Relaxed structures from a DFT study of interstitial Cu at the 30° Shockley partial in Ge (Fd-3m)

They can include metastable forms and reference structures, such as a clean host or a free molecule. Learned potentials proposed many of the starting structures, and made any amorphous part.

The defect in the dipole's cell (CuGe576, net moment 1 μB), relaxed in r2SCAN:
577
Lattice="21.4749 -19.7064 0.976 20.3655 19.7064 -0.8394 0 0 16.0607" pbc="T T T"
Ge 12.513 9.424 -0.332
Ge 28.771 10.253 -0.28
Ge 17.224 6.146 -0.158
Ge 26.493 6.962 -0.183
Ge 26.471 9.412 -0.195
Ge 14.853 10.237 -0.213
Ge 14.88 12.707 -0.191
Ge 17.278 3.688 -0.088
Ge 24.244 3.686 -0.071
Ge 24.187 6.14 -0.13
Ge 19.546 6.96 -0.129
Ge 19.525 9.418 -0.147
Ge 21.845 10.235 -0.143
Ge 21.853 12.693 -0.115
Ge 17.221 13.516 -0.124
Ge 24.168 13.514 -0.142
Ge 24.206 15.971 -0.077
Ge 21.941 2.861 -0.045
Ge 17.283 15.977 -0.046
Ge 19.623 16.807 -0.023
Ge 19.745 -0.415 0.094
Ge 15.198 0.406 0.077
Ge 22.044 0.405 0.074
Ge 19.887 -2.87 0.197
Ge 12.934 -0.428 0.156
Ge 12.969 -2.899 0.288
Ge 26.884 -2.866 0.279
Ge 29.321 -6.956 0.434
Ge 10.747 -6.301 0.459
Ge 31.656 -6.11 0.542
Ge 10.74 -3.895 0.459
Ge 31.661 -3.622 0.484
Ge 8.41 -7.022 0.584
Ge 6.142 -2.893 0.702
Ge 34.022 -2.857 0.862
Ge 6.204 -0.408 0.876
Ge 3.949 0.43 0.973
Ge 41.305 -0.428 1.109
Ge 34.121 -0.399 1.224
Ge 39.025 0.415 1.167
Ge 4.233 2.888 1.202
Ge 6.602 3.688 1.283
Ge 6.647 6.156 1.371
Ge 34.556 3.77 1.489
Ge 34.578 6.209 1.532
Ge 8.996 6.94 1.584
Ge 11.346 10.266 1.649
Ge 32.252 2.991 1.722
Ge 29.956 7.011 1.673
Ge 29.942 9.45 1.696
Ge 9.6 -0.652 1.794
Ge 11.435 2.812 1.756
Ge 13.755 3.672 1.837
Ge 13.712 6.138 1.752
Ge 27.665 6.155 1.813
Ge 16.04 6.96 1.832
Ge 16.029 9.424 1.809
Ge 25.313 10.228 1.822
Ge 25.313 12.678 1.846
Ge 18.457 2.864 1.944
Ge 25.414 2.866 1.939
Ge 27.708 3.701 1.877
Ge 20.712 6.138 1.888
Ge 23.025 6.956 1.878
Ge 23.002 9.41 1.862
Ge 18.359 10.237 1.857
Ge 18.376 12.699 1.887
Ge 20.703 13.517 1.903
Ge 25.539 0.41 2.044
Ge 20.77 3.682 1.95
Ge 20.755 15.976 1.976
Ge 23.078 16.806 1.956
Ge 16.286 -0.418 2.139
Ge 23.243 -0.417 2.077
Ge 30.048 -0.4 2.061
Ge 11.749 0.384 2.136
Ge 18.585 0.409 2.098
Ge 18.768 -16.817 2.187
Ge 21.089 -15.984 2.168
Ge 21.138 -13.526 2.245
Ge 21.065 -3.69 2.215
Ge 16.42 -2.874 2.228
Ge 23.377 -2.872 2.223
Ge 16.522 -12.687 2.301
Ge 23.464 -12.707 2.264
Ge 16.523 -10.237 2.33
Ge 23.479 -10.246 2.298
Ge 18.834 -9.419 2.292
Ge 25.808 -9.433 2.348
Ge 18.81 -6.964 2.281
Ge 25.794 -6.969 2.329
Ge 14.172 -6.164 2.347
Ge 21.123 -6.146 2.272
Ge 14.128 -3.71 2.293
Ge 28.078 -3.683 2.331
Ge 28.122 -6.148 2.412
Ge 9.582 -3.009 2.433
Ge 30.399 -2.825 2.411
Ge 32.187 0.642 2.396
Ge 30.491 -10.28 2.516
Ge 11.894 -9.459 2.455
Ge 11.881 -7.02 2.479
Ge 32.841 -6.956 2.582
Ge 7.254 -6.215 2.611
Ge 7.277 -3.777 2.655
Ge 35.189 -6.164 2.78
Ge 7.578 0.376 2.801
Ge 35.237 -3.695 2.858
Ge 37.604 -2.892 2.94
Ge 2.839 -0.427 2.975
Ge 0.558 0.417 3.032
Ge 37.855 -0.429 3.141
Ge 35.583 0.418 3.185
Ge 7.801 2.824 3.272
Ge 35.694 2.893 3.439
Ge 10.176 6.081 3.628
Ge 33.426 7.013 3.563
Ge 10.172 3.585 3.689
Ge 31.096 3.884 3.699
Ge 31.089 6.292 3.693
Ge 12.511 6.938 3.732
Ge 12.515 9.422 3.686
Ge 28.786 10.241 3.733
Ge 26.503 6.969 3.829
Ge 26.477 9.42 3.819
Ge 14.851 10.242 3.803
Ge 14.873 12.715 3.827
Ge 14.95 2.855 3.889
Ge 28.867 2.887 3.883
Ge 17.272 3.681 3.93
Ge 24.251 3.685 3.943
Ge 17.218 6.141 3.858
Ge 24.197 6.141 3.883
Ge 19.541 6.957 3.887
Ge 19.525 9.416 3.868
Ge 21.845 10.235 3.872
Ge 21.86 12.694 3.898
Ge 17.213 13.522 3.895
Ge 24.179 13.514 3.871
Ge 24.227 15.973 3.934
Ge 21.948 2.863 3.969
Ge 17.269 15.984 3.972
Ge 19.607 16.81 3.996
Ge 19.789 -0.413 4.098
Ge 26.63 -0.415 4.106
Ge 15.075 0.403 4.127
Ge 22.085 0.409 4.08
Ge 28.894 0.417 4.052
Ge 22.222 -16.816 4.167
Ge 17.633 -15.977 4.217
Ge 24.561 -15.985 4.194
Ge 17.592 -3.694 4.236
Ge 19.894 -2.868 4.211
Ge 12.767 -0.454 4.235
Ge 17.669 -13.52 4.287
Ge 24.62 -13.524 4.275
Ge 19.985 -12.7 4.262
Ge 26.959 -12.713 4.343
Ge 19.992 -10.242 4.296
Ge 15.366 -9.421 4.348
Ge 22.311 -9.425 4.301
Ge 15.344 -6.971 4.342
Ge 22.29 -6.967 4.289
Ge 24.611 -6.154 4.32
Ge 17.649 -6.148 4.29
Ge 24.556 -3.696 4.255
Ge 12.971 -2.901 4.31
Ge 26.87 -2.864 4.299
Ge 13.066 -10.262 4.43
Ge 26.984 -10.243 4.37
Ge 29.331 -6.947 4.447
Ge 29.324 -9.431 4.494
Ge 10.699 -6.171 4.484
Ge 31.67 -6.092 4.546
Ge 10.683 -3.708 4.492
Ge 31.681 -3.597 4.485
Ge 8.406 -7.019 4.6
Ge 6.186 -2.924 4.708
Ge 6.403 -0.458 4.823
Ge 34.073 -2.852 4.864
Ge 4.103 0.409 4.938
Ge 32.29 0.641 4.972
Ge 34.444 -0.414 5.204
Ge 41.221 -0.423 5.152
Ge 38.93 0.418 5.212
Ge 4.256 2.878 5.205
Ge 6.617 3.681 5.278
Ge 6.657 6.151 5.375
Ge 34.583 3.783 5.47
Ge 34.59 6.219 5.544
Ge 32.288 2.998 5.612
Ge 9.002 6.941 5.594
Ge 29.947 7.026 5.736
Ge 29.94 9.46 5.736
Ge 11.345 10.274 5.662
Ge 11.404 2.794 5.787
Ge 13.701 6.125 5.772
Ge 27.658 6.159 5.835
Ge 16.033 6.952 5.848
Ge 16.027 9.418 5.822
Ge 25.312 10.224 5.838
Ge 13.737 3.654 5.857
Ge 27.701 3.705 5.884
Ge 20.715 6.139 5.901
Ge 23.028 6.955 5.89
Ge 23.001 9.409 5.876
Ge 18.358 10.234 5.871
Ge 18.379 12.696 5.896
Ge 25.308 12.673 5.867
Ge 20.706 13.518 5.913
Ge 30.26 -0.364 5.983
Ge 18.463 2.865 5.957
Ge 25.41 2.869 5.962
Ge 20.774 3.683 5.965
Ge 20.762 15.977 5.981
Ge 23.088 16.809 5.961
Ge 16.325 -0.419 6.106
Ge 23.217 -0.418 6.124
Ge 18.614 0.411 6.084
Ge 25.504 0.413 6.106
Ge 18.752 -16.816 6.207
Ge 21.078 -15.984 6.189
Ge 21.063 -3.69 6.233
Ge 16.426 -2.875 6.236
Ge 23.373 -2.872 6.241
Ge 21.132 -13.524 6.263
Ge 16.531 -12.68 6.31
Ge 23.459 -12.701 6.282
Ge 16.526 -10.231 6.345
Ge 23.479 -10.239 6.313
Ge 18.837 -9.416 6.309
Ge 18.809 -6.962 6.301
Ge 25.803 -6.959 6.343
Ge 21.122 -6.146 6.29
Ge 14.134 -3.712 6.314
Ge 28.099 -3.662 6.342
Ge 11.575 0.358 6.259
Ge 11.895 -9.461 6.442
Ge 25.811 -9.425 6.365
Ge 11.886 -7.025 6.442
Ge 14.178 -6.166 6.355
Ge 28.135 -6.133 6.423
Ge 30.433 -2.803 6.415
Ge 30.493 -10.279 6.53
Ge 32.836 -6.946 6.597
Ge 7.247 -6.222 6.633
Ge 9.549 -2.998 6.583
Ge 7.254 -3.786 6.703
Ge 35.183 -6.156 6.804
Ge 35.226 -3.685 6.89
Ge 2.897 -0.422 6.927
Ge 7.395 0.415 6.925
Ge 37.589 -2.886 6.966
Ge 0.609 0.418 6.994
Ge 37.761 -0.417 7.214
Ge 9.531 -0.646 7.258
Ge 35.467 0.449 7.3
Ge 7.765 2.848 7.306
Ge 35.661 2.916 7.458
Ge 10.167 6.087 7.647
Ge 33.43 7.019 7.575
Ge 10.154 3.593 7.711
Ge 31.147 3.726 7.689
Ge 31.132 6.183 7.697
Ge 12.505 6.941 7.747
Ge 12.513 9.425 7.698
Ge 26.494 6.962 7.849
Ge 26.472 9.412 7.836
Ge 14.853 10.238 7.816
Ge 28.77 10.257 7.75
Ge 14.88 12.708 7.836
Ge 14.964 2.855 7.901
Ge 28.867 2.896 7.89
Ge 17.279 3.688 7.942
Ge 17.224 6.146 7.872
Ge 24.188 6.14 7.902
Ge 19.546 6.96 7.901
Ge 19.526 9.419 7.883
Ge 21.846 10.235 7.887
Ge 21.853 12.694 7.915
Ge 17.221 13.518 7.904
Ge 24.168 13.514 7.888
Ge 29.056 0.447 7.997
Ge 21.944 2.861 7.988
Ge 24.246 3.686 7.963
Ge 17.282 15.98 7.979
Ge 24.206 15.971 7.953
Ge 19.623 16.809 8.005
Ge 19.749 -0.414 8.129
Ge 26.753 -0.409 8.086
Ge 15.198 0.406 8.108
Ge 22.05 0.406 8.114
Ge 22.235 -16.816 8.173
Ge 17.617 -15.979 8.237
Ge 24.573 -15.988 8.197
Ge 19.888 -2.869 8.229
Ge 12.934 -0.428 8.187
Ge 17.662 -13.52 8.305
Ge 24.626 -13.526 8.282
Ge 19.981 -12.701 8.28
Ge 19.994 -10.242 8.311
Ge 22.314 -9.422 8.318
Ge 22.297 -6.963 8.304
Ge 17.639 -6.146 8.307
Ge 24.62 -6.147 8.334
Ge 17.586 -3.69 8.254
Ge 24.565 -3.687 8.268
Ge 12.969 -2.899 8.319
Ge 26.887 -2.862 8.311
Ge 26.966 -12.721 8.352
Ge 13.05 -10.241 8.446
Ge 26.986 -10.249 8.383
Ge 15.361 -9.425 8.364
Ge 15.334 -6.974 8.36
Ge 29.324 -9.431 8.507
Ge 29.327 -6.946 8.463
Ge 10.747 -6.301 8.49
Ge 10.741 -3.894 8.49
Ge 31.667 -3.593 8.506
Ge 8.409 -7.02 8.615
Ge 31.663 -6.09 8.565
Ge 6.142 -2.894 8.732
Ge 34.043 -2.838 8.895
Ge 6.204 -0.408 8.904
Ge 3.948 0.43 8.999
Ge 41.302 -0.425 9.132
Ge 39.02 0.42 9.183
Ge 4.233 2.888 9.231
Ge 34.279 -0.386 9.311
Ge 6.602 3.689 9.313
Ge 6.647 6.157 9.401
Ge 34.567 3.775 9.51
Ge 34.586 6.214 9.561
Ge 8.996 6.942 9.614
Ge 32.259 3.022 9.735
Ge 29.954 7.021 9.705
Ge 29.941 9.458 9.728
Ge 11.346 10.271 9.677
Ge 9.599 -0.652 9.824
Ge 11.434 2.812 9.787
Ge 13.712 6.138 9.781
Ge 27.667 6.154 9.846
Ge 16.029 9.425 9.839
Ge 13.754 3.672 9.867
Ge 27.715 3.698 9.91
Ge 20.712 6.139 9.919
Ge 16.04 6.961 9.862
Ge 23.025 6.957 9.909
Ge 23.002 9.411 9.892
Ge 18.359 10.238 9.887
Ge 25.313 10.228 9.853
Ge 18.376 12.699 9.915
Ge 25.313 12.678 9.876
Ge 20.702 13.518 9.933
Ge 18.458 2.864 9.975
Ge 25.422 2.866 9.972
Ge 20.77 3.683 9.981
Ge 20.755 15.977 10.005
Ge 23.078 16.807 9.986
Ge 23.264 -0.414 10.114
Ge 30.085 -0.391 10.098
Ge 18.584 0.41 10.129
Ge 25.572 0.411 10.086
Ge 18.769 -16.814 10.213
Ge 21.09 -15.983 10.197
Ge 21.069 -3.687 10.246
Ge 16.285 -0.418 10.169
Ge 11.748 0.384 10.166
Ge 21.139 -13.524 10.275
Ge 16.527 -12.682 10.331
Ge 23.465 -12.706 10.293
Ge 23.481 -10.244 10.328
Ge 18.837 -9.416 10.322
Ge 18.813 -6.962 10.311
Ge 21.126 -6.143 10.303
Ge 14.128 -3.709 10.324
Ge 16.42 -2.874 10.259
Ge 23.382 -2.869 10.255
Ge 32.253 0.647 10.267
Ge 16.526 -10.233 10.36
Ge 25.81 -9.43 10.378
Ge 25.798 -6.966 10.359
Ge 14.172 -6.163 10.377
Ge 28.127 -6.144 10.442
Ge 28.084 -3.678 10.362
Ge 30.407 -2.821 10.444
Ge 30.492 -10.277 10.546
Ge 11.895 -9.456 10.486
Ge 11.881 -7.018 10.511
Ge 9.581 -3.009 10.464
Ge 32.841 -6.948 10.609
Ge 7.254 -6.215 10.642
Ge 7.277 -3.777 10.685
Ge 35.191 -6.164 10.81
Ge 7.577 0.376 10.831
Ge 35.24 -3.697 10.888
Ge 37.609 -2.894 10.97
Ge 2.84 -0.426 11.002
Ge 0.559 0.419 11.058
Ge 37.899 -0.434 11.181
Ge 35.645 0.419 11.244
Ge 7.801 2.824 11.302
Ge 35.702 2.899 11.465
Ge 33.431 7.016 11.591
Ge 10.172 3.585 11.719
Ge 31.103 3.892 11.722
Ge 10.175 6.082 11.658
Ge 31.094 6.298 11.719
Ge 12.514 9.424 11.714
Ge 12.51 6.939 11.76
Ge 26.477 9.42 11.85
Ge 14.851 10.241 11.834
Ge 28.786 10.241 11.766
Ge 14.949 2.856 11.919
Ge 28.882 2.886 11.917
Ge 17.217 6.141 11.889
Ge 24.198 6.14 11.914
Ge 19.54 6.957 11.917
Ge 26.503 6.969 11.859
Ge 19.524 9.417 11.898
Ge 21.845 10.236 11.902
Ge 14.873 12.713 11.858
Ge 21.86 12.695 11.928
Ge 17.214 13.518 11.926
Ge 24.179 13.515 11.901
Ge 21.95 2.864 11.999
Ge 17.271 3.681 11.96
Ge 24.253 3.685 11.973
Ge 17.269 15.979 12.004
Ge 24.226 15.974 11.964
Ge 19.608 16.809 12.027
Ge 19.791 -0.412 12.126
Ge 26.689 -0.403 12.149
Ge 22.088 0.409 12.107
Ge 28.983 0.419 12.136
Ge 22.222 -16.815 12.196
Ge 17.641 -15.975 12.247
Ge 24.561 -15.985 12.224
Ge 19.895 -2.868 12.241
Ge 15.073 0.403 12.157
Ge 17.673 -13.518 12.318
Ge 24.62 -13.524 12.305
Ge 19.988 -12.698 12.293
Ge 19.994 -10.24 12.326
Ge 22.314 -9.423 12.332
Ge 22.294 -6.964 12.32
Ge 17.65 -6.147 12.32
Ge 17.593 -3.693 12.266
Ge 24.564 -3.69 12.286
Ge 12.97 -2.901 12.341
Ge 26.881 -2.857 12.331
Ge 12.766 -0.454 12.265
Ge 26.959 -12.713 12.374
Ge 26.985 -10.243 12.4
Ge 15.368 -9.419 12.379
Ge 15.345 -6.969 12.372
Ge 24.616 -6.149 12.351
Ge 13.069 -10.26 12.46
Ge 29.324 -9.431 12.524
Ge 29.332 -6.947 12.478
Ge 10.699 -6.171 12.515
Ge 10.682 -3.708 12.522
Ge 31.68 -3.598 12.519
Ge 8.405 -7.019 12.633
Ge 31.671 -6.094 12.577
Ge 6.185 -2.924 12.738
Ge 34.074 -2.866 12.896
Ge 6.402 -0.457 12.854
Ge 32.355 0.673 12.851
Ge 4.101 0.409 12.968
Ge 34.494 -0.438 13.24
Ge 41.24 -0.425 13.186
Ge 4.256 2.878 13.235
Ge 38.956 0.416 13.251
Ge 6.617 3.68 13.308
Ge 6.657 6.15 13.405
Ge 34.598 3.788 13.501
Ge 32.305 3.005 13.631
Ge 34.595 6.224 13.574
Ge 9.002 6.94 13.624
Ge 11.345 10.271 13.691
Ge 11.403 2.794 13.816
Ge 13.7 6.126 13.802
Ge 29.952 7.016 13.769
Ge 29.942 9.454 13.768
Ge 13.737 3.654 13.887
Ge 27.704 3.705 13.912
Ge 20.714 6.139 13.931
Ge 27.659 6.159 13.864
Ge 16.032 6.952 13.879
Ge 23.027 6.955 13.919
Ge 16.026 9.418 13.853
Ge 23.001 9.409 13.906
Ge 18.357 10.233 13.902
Ge 25.312 10.225 13.868
Ge 18.379 12.694 13.928
Ge 25.308 12.674 13.898
Ge 20.706 13.516 13.944
Ge 18.462 2.865 13.987
Ge 25.412 2.867 13.992
Ge 20.773 3.683 13.993
Ge 20.762 15.976 14.013
Ge 23.088 16.809 13.992
Ge 16.323 -0.42 14.135
Ge 23.22 -0.418 14.147
Ge 30.4 -0.365 14.131
Ge 18.613 0.411 14.111
Ge 25.508 0.411 14.126
Ge 18.757 -16.816 14.239
Ge 21.081 -15.983 14.22
Ge 21.134 -13.523 14.294
Ge 16.535 -12.678 14.342
Ge 23.46 -12.7 14.312
Ge 23.48 -10.239 14.344
Ge 18.839 -9.415 14.339
Ge 18.81 -6.961 14.331
Ge 21.123 -6.145 14.32
Ge 14.134 -3.713 14.345
Ge 21.064 -3.689 14.263
Ge 16.425 -2.875 14.265
Ge 23.375 -2.872 14.27
Ge 11.575 0.358 14.289
Ge 16.528 -10.229 14.376
Ge 25.811 -9.424 14.395
Ge 25.805 -6.958 14.374
Ge 14.177 -6.166 14.385
Ge 28.104 -3.66 14.372
Ge 11.895 -9.462 14.472
Ge 11.885 -7.025 14.472
Ge 28.137 -6.132 14.455
Ge 30.449 -2.82 14.466
Ge 30.493 -10.28 14.56
Ge 32.835 -6.949 14.63
Ge 9.549 -2.998 14.614
Ge 7.247 -6.221 14.664
Ge 7.254 -3.785 14.735
Ge 35.182 -6.16 14.836
Ge 35.225 -3.69 14.924
Ge 37.592 -2.895 14.999
Ge 2.901 -0.423 14.961
Ge 0.614 0.417 15.031
Ge 7.394 0.415 14.956
Cu 32.738 0.07 15.244
Ge 9.53 -0.646 15.289
Ge 37.793 -0.431 15.253
Ge 35.493 0.452 15.348
Ge 7.765 2.848 15.336
Ge 35.659 2.922 15.498
Ge 33.428 7.014 15.605
Ge 10.154 3.592 15.741
Ge 31.152 3.694 15.726
Ge 10.166 6.086 15.678
Ge 31.135 6.16 15.727
Ge 12.505 6.94 15.777
Ge 14.964 2.855 15.931
Ge 28.861 2.891 15.919
Ge 29.031 0.443 16.038
Ge 26.731 -0.415 16.113
Ge 22.236 -16.817 16.205
Ge 24.573 -15.989 16.228
Ge 17.62 -15.982 16.271
Ge 17.662 -13.522 16.338
Ge 24.625 -13.528 16.313
Ge 19.981 -12.702 16.311
Ge 19.993 -10.243 16.342
Ge 22.313 -9.424 16.349
Ge 22.295 -6.965 16.334
Ge 17.638 -6.147 16.337
Ge 17.584 -3.691 16.284
Ge 24.563 -3.69 16.298
Ge 26.965 -12.724 16.383
Ge 26.984 -10.253 16.413
Ge 15.36 -9.427 16.395
Ge 15.333 -6.976 16.39
Ge 24.618 -6.149 16.364
Ge 13.048 -10.245 16.476
Ge 29.32 -9.438 16.538
